Relaxed point defects in LiYMg6 (P-43m)

Each is one defect in a periodic cell, named by the atoms that it adds and removes. Nearby atoms may have rearranged, and its site needn't be the most stable one. Unless it was free, the lattice is the bulk crystal's, which may come from another functional.

One interstitial H atom (HLi4Mg24Y4), relaxed in r2SCAN with the lattice free:
33
Lattice="9.152 0 0 0 9.152 0 0 0 9.152" pbc="T T T"
Li 1.114 1.113 1.111
Mg 5.753 1.068 1.066
Mg 3.392 3.39 1.068
Mg 8.078 3.393 1.066
Mg 1.069 5.751 1.066
Mg 5.755 5.754 1.068
Li 8.033 8.032 1.111
Mg 3.395 8.077 1.066
Y 5.804 3.342 3.34
Y 3.344 5.802 3.34
Mg 3.392 1.07 3.389
Mg 8.078 1.068 3.391
Mg 1.072 3.39 3.389
Mg 8.076 5.754 3.389
Mg 1.069 8.077 3.391
Mg 5.755 8.074 3.389
H 4.574 4.572 4.57
Mg 1.069 1.068 5.749
Mg 8.078 8.077 5.749
Mg 5.755 1.07 5.752
Y 3.344 3.342 5.801
Mg 8.076 3.39 5.752
Mg 1.072 5.754 5.752
Y 5.804 5.802 5.801
Mg 3.392 8.074 5.752
Li 8.033 1.113 8.03
Li 1.114 8.032 8.03
Mg 3.395 1.068 8.075
Mg 1.069 3.393 8.075
Mg 5.755 3.39 8.072
Mg 3.392 5.754 8.072
Mg 8.078 5.751 8.075
Mg 5.753 8.077 8.075
